Relaxed structures from a DFT study of interstitial H in amorphous Ga-Zn oxide (Ga:Zn = 2:1)

They can include metastable forms and reference structures, such as a clean host or a free molecule. Learned potentials proposed many of the starting structures, and made any amorphous part.

A periodic cell (Ga48O96Zn24), relaxed in r2SCAN:
168
Lattice="12.7739 0 0 0 12.7739 0 0 0 12.7739" pbc="T T T"
Ga 11.463 9.309 0.022
Ga 8.873 1.679 0.066
O 4.717 3.986 0.067
Ga 0.811 4.673 0.141
O 7.212 4.977 0.305
O 2.779 11.539 0.43
Ga 4.62 11.596 0.355
Ga 9.016 11.517 0.526
Zn 3.257 2.727 0.64
Ga 3.645 5.477 0.63
Ga 4.194 8.462 0.696
O 10.655 7.946 0.973
Ga 1.91 9.982 1.012
O 0.033 10.03 1.09
O 9.798 0.285 1.195
O 12.646 0.9 1.174
Ga 7.093 8.973 1.236
Zn 1.665 0.136 1.347
Ga 11.459 6.321 1.272
O 7.769 2.444 1.396
O 2.196 4.451 1.426
Ga 6.278 3.822 1.523
O 7.719 10.68 1.498
Zn 8.331 5.87 1.749
O 2.98 1.348 1.82
O 12.567 4.055 1.811
O 5.34 12.327 1.848
O 10.104 5.191 1.918
O 5.567 8.36 2.08
O 8.187 7.779 2.158
O 3.007 8.911 2.215
Ga 11.215 0.741 2.296
O 4.183 5.885 2.414
O 10.399 10.189 2.527
O 12.684 6.702 2.55
Ga 9.797 8.484 2.566
O 5.162 2.95 2.651
O 1.3 11.465 2.718
Ga 12.286 10.671 2.828
Zn 4.527 1.123 2.908
Ga 11.054 3.913 2.869
O 6.92 5.143 2.887
Ga 8.43 1.832 3.042
O 10.303 2.231 2.988
Ga 1.087 4.595 3.084
Zn 2.982 7.203 3.241
Ga 6.537 11.864 3.161
O 8.164 0.008 3.443
Zn 6.027 6.878 3.411
Zn 4.612 9.439 3.545
Zn 4.087 4.28 3.588
O 11.48 12.246 3.568
Zn 9.599 11.504 3.819
O 2.304 3.472 3.957
O 1.752 6.056 4.126
O 10.299 7.472 4.07
Ga 12.187 7.477 4.11
O 12.748 9.306 4.094
O 6.262 10.311 4.051
Ga 2.125 11.884 4.265
O 5.559 0.265 4.422
O 12.068 4.325 4.362
O 7.734 2.561 4.536
O 4.456 7.597 4.601
O 3.368 10.554 4.636
Zn 7.137 4.372 4.674
O 2.818 0.704 4.818
O 7.323 7.547 4.9
Zn 7.431 9.447 5.246
Ga 2.04 2.344 5.319
O 5.173 4.598 5.282
Ga 8.965 6.903 5.335
O 9.149 10.386 5.321
Zn 7.105 0.972 5.433
O 8.758 5.088 5.632
O 0.803 11.617 5.574
O 0.289 1.881 5.788
Ga 0.306 9.814 5.835
Ga 1.262 5.966 5.871
O 12.683 7.26 5.898
Zn 4.364 0.359 6.028
Ga 12.034 3.547 6.05
Ga 4.41 7.046 6.326
Ga 12.691 0.216 6.416
O 10.344 2.669 6.417
Ga 3.546 10.183 6.375
Ga 4.958 3.295 6.538
O 0.984 4.33 6.565
O 10.935 12.584 6.643
O 8.294 0.062 6.651
O 3.229 2.678 6.726
Ga 10.22 10.863 6.716
O 5.719 1.567 6.859
O 2.623 6.723 6.892
O 9.538 7.749 6.887
O 11.653 9.756 6.909
O 1.8 9.63 7.013
Ga 9.659 1.144 7.23
Ga 9.419 4.226 7.158
O 4.31 8.792 7.198
O 3.538 11.788 7.312
O 11.264 4.777 7.418
O 6.947 9.647 7.384
Zn 11.44 7.789 7.475
O 5.679 6.76 7.711
O 5.993 3.822 7.941
Zn 7.556 11.568 7.931
Zn 2.236 3.711 8.044
Ga 8.538 8.789 7.991
Ga 1.958 8.035 8.091
O 8.456 2.54 8.221
Ga 1.978 11.454 8.245
O 0.586 12.657 8.176
O 9.282 10.469 8.319
Ga 5.761 8.542 8.375
O 8.437 5.269 8.461
Ga 6.562 1.998 8.562
Ga 6.573 5.393 8.584
O 0.232 8.153 8.747
O 0.669 2.887 8.851
Ga 12.226 4.248 8.943
O 6.981 0.198 9.123
O 10.381 0.943 9.072
O 3.271 4.564 9.443
O 10.674 7.231 9.382
O 7.782 7.84 9.373
Ga 11.976 0.058 9.537
O 2.786 7.53 9.634
Ga 9.077 6.487 9.729
O 2 10.445 9.72
Ga 9.531 2.444 9.775
O 0.425 5.635 9.789
O 11.506 11.118 9.849
Zn 0.144 9.863 9.933
O 10.786 3.745 9.964
O 5.157 9.109 9.992
O 5.564 2.287 10.093
Ga 2.293 5.866 10.252
Ga 12.262 7.154 10.289
Zn 9.688 10.668 10.339
Zn 1.367 2.283 10.521
O 6.351 5.237 10.46
O 7.642 10.673 10.605
Zn 4.538 3.813 10.742
Zn 3.231 9.161 10.654
Ga 6.979 12.406 10.848
O 0.004 0.807 10.972
Zn 4.377 1.099 10.982
O 8.288 2.648 11.159
Ga 6.464 9.422 11.23
O 9.162 5.551 11.306
Ga 7.743 4.379 11.405
O 12.389 8.618 11.373
O 3.014 2.24 11.451
O 5.264 12.359 11.55
Zn 10.778 4.4 11.811
O 0.35 3.249 11.907
O 2.214 5.624 12.043
O 8.26 0.068 12.076
Zn 6.304 6.515 12.072
O 7.271 8.174 12.295
O 10.093 10.432 12.263
Ga 12.164 1.779 12.419
O 12.065 5.768 12.396
O 2.656 8.918 12.443
O 10.501 2.56 12.573
O 4.536 6.895 12.57
O 5.308 9.896 12.725
